Relaxed crystal structures

AgHgAsS3 (Cc), relaxed in r2SCAN+rVV10:
{"group": "Cc", "cell": {"a": 6.656, "b": 11.263, "c": 7.753, "beta": 114.99}, "sites": [["Ag", "4a", 0, 0.0183, 0], ["Hg", "4a", 0.0229, 0.321, 0.5325], ["As", "4a", 0.0254, 0.35, 0.0438], ["S", "4a", 0.3981, 0.372, 0.1937], ["S", "4a", 0.4302, 0.0064, 0.177], ["S", "4a", 0.4723, 0.2898, 0.738]]}

RbAgHfSe3 (P21/m), relaxed in r2SCAN+rVV10:
{"group": "P2_1/m", "cell": {"a": 8.581, "b": 3.958, "c": 10.014, "beta": 110.81}, "sites": [["Rb", "2e", 0.2441, 0.25, 0.2777], ["Ag", "2e", 0.0708, 0.25, 0.6039], ["Hf", "2e", 0.6879, 0.25, 0.1581], ["Se", "2e", 0.1135, 0.25, 0.8742], ["Se", "2e", 0.539, 0.25, 0.8675], ["Se", "2e", 0.7351, 0.25, 0.4314]]}

RbAgHfSe3 (Cmcm), relaxed in r2SCAN+rVV10:
{"group": "Cmcm", "cell": {"a": 3.942, "b": 15.086, "c": 10.452}, "sites": [["Rb", "4c", 0, 0.7479, 0.25], ["Ag", "4c", 0, 0.4505, 0.25], ["Hf", "4a", 0, 0, 0], ["Se", "4c", 0, 0.0635, 0.25], ["Se", "8f", 0, 0.3774, 0.0304]]}

RbAgHfSe3 (Cmcm), relaxed in r2SCAN:
{"group": "Cmcm", "cell": {"a": 3.969, "b": 15.343, "c": 10.511}, "sites": [["Rb", "4c", 0, 0.7469, 0.25], ["Ag", "4c", 0, 0.4507, 0.25], ["Hf", "4a", 0, 0, 0], ["Se", "4c", 0, 0.0619, 0.25], ["Se", "8f", 0, 0.3798, 0.0304]]}
